Relaxed point defects in YInTe2 (R-3m)

Each is one defect in a periodic cell, named by the atoms that it adds and removes. Nearby atoms may have rearranged, and its site needn't be the most stable one. Unless it was free, the lattice is the bulk crystal's, which may come from another functional.

One Te vacancy (In16Te31Y16), relaxed in r2SCANh:
63
Lattice="8.8261 -5.0958 -8.1059 0 10.1915 -8.1059 8.8261 5.0958 8.1059" pbc="T T T"
In 6.944 4.009 -11.834
In 10.708 4.009 -11.834
In 8.826 7.269 -11.834
Te 8.826 -2.55 -9.912
Te 6.663 1.326 -9.854
Te 10.99 1.326 -9.854
Te 4.48 5.107 -9.854
Te 13.173 5.107 -9.854
Te 2.205 8.919 -9.912
Te 6.643 8.854 -9.854
Te 11.009 8.854 -9.854
Te 15.448 8.919 -9.912
Y 4.428 2.556 -8.085
Y 13.225 2.556 -8.085
Y 8.826 10.175 -8.085
Y 8.826 2.484 -7.969
Y 6.564 6.402 -7.969
Y 11.088 6.402 -7.969
Te 8.826 -0.053 -6.355
Te 4.367 7.67 -6.355
Te 13.285 7.67 -6.355
Te 6.626 3.826 -6.271
Te 11.026 3.826 -6.271
Te 8.826 7.636 -6.271
In 6.656 1.194 -4.045
In 10.996 1.194 -4.045
In 8.826 5.096 -3.98
In 4.362 5.167 -4.045
In 13.29 5.167 -4.045
In 6.532 8.926 -4.045
In 11.12 8.926 -4.045
Te 8.826 2.527 -1.772
Te 4.424 2.554 -1.804
Te 13.228 2.554 -1.804
Te 6.602 6.38 -1.772
Te 11.051 6.38 -1.772
Te 8.826 10.179 -1.804
Y 4.399 0.007 -0.019
Y 13.253 0.007 -0.019
Y 2.206 3.807 -0.019
Y 6.616 3.819 -0.003
Y 11.037 3.819 -0.003
Y 15.447 3.807 -0.019
Y 8.826 7.648 -0.003
Y 6.632 11.474 -0.019
Y 11.02 11.474 -0.019
Te 2.201 1.271 1.776
Te 6.61 1.271 1.776
Te 11.043 1.271 1.776
Te 15.451 1.271 1.776
Te 4.406 5.088 1.776
Te 8.826 5.096 1.772
Te 13.246 5.088 1.776
Te 6.622 8.927 1.776
Te 11.03 8.927 1.776
Te 8.826 12.746 1.776
In 4.39 2.535 4.024
In 8.826 2.544 4.042
In 13.262 2.535 4.024
In 6.617 6.371 4.042
In 11.036 6.371 4.042
In 8.826 10.218 4.024
Y 8.826 5.096 8.096
